Relaxed surfaces of Cu2CdSnS4 (I-42m)

Miller indices refer to the conventional cell with roughly a = 5.6 Å, c = 11.0 Å. A slab's termination, or an adsorbate's site, needn't be the most stable one. Unless it was free, the lattice is the bulk crystal's, which may come from another functional.

A (001) slab (3 Cd, 6 Cu, 12 S and 3 Sn atoms), relaxed in r2SCAN:
24
Lattice="5.582 0 0 0 5.582 0 0 0 30.704" pbc="T T F"
Cu 0 2.791 8.261
S 1.432 1.229 8.362
S 4.15 4.353 8.362
Sn 0 0 9.912
Cd 2.791 2.791 9.885
S 4.232 1.347 11.434
S 1.35 4.235 11.434
Cu 2.791 0 12.638
Cu 0 2.791 12.625
S 1.442 1.444 13.833
S 4.14 4.138 13.833
Cd 0 0 15.352
Sn 2.791 2.791 15.352
S 4.14 1.444 16.871
S 1.442 4.138 16.871
Cu 2.791 0 18.066
Cu 0 2.791 18.079
S 1.35 1.347 19.27
S 4.232 4.235 19.27
Sn 0 0 20.792
Cd 2.791 2.791 20.819
S 4.15 1.229 22.342
S 1.432 4.353 22.342
Cu 0 2.791 22.443

A (001) slab (3 Cd, 6 Cu, 12 S and 3 Sn atoms), relaxed in r2SCAN with the first 12 atoms held:
24
Lattice="5.582 0 0 0 5.582 0 0 0 29.5033" pbc="T T F"
S 4.139 1.443 11.431
S 1.443 4.139 11.431
Cu 2.791 0 12.631
Cu 0 2.791 12.631
S 1.348 1.348 13.832
S 4.234 4.234 13.832
Sn 0 0 15.352
Cd 2.791 2.791 15.352
S 4.234 1.348 16.872
S 1.348 4.234 16.872
Cu 2.791 0 18.073
Cu 0 2.791 18.073
Cu 2.791 0 7.509
Cu 0 2.791 7.509
S 1.25 1.25 8.109
S 4.332 4.332 8.109
Sn 2.791 2.791 9.765
Cd 0 0 10.012
S 1.448 1.448 19.216
S 4.134 4.134 19.216
Cd 0 0 20.845
Sn 2.791 2.791 20.829
S 4.129 1.453 22.228
S 1.453 4.129 22.228
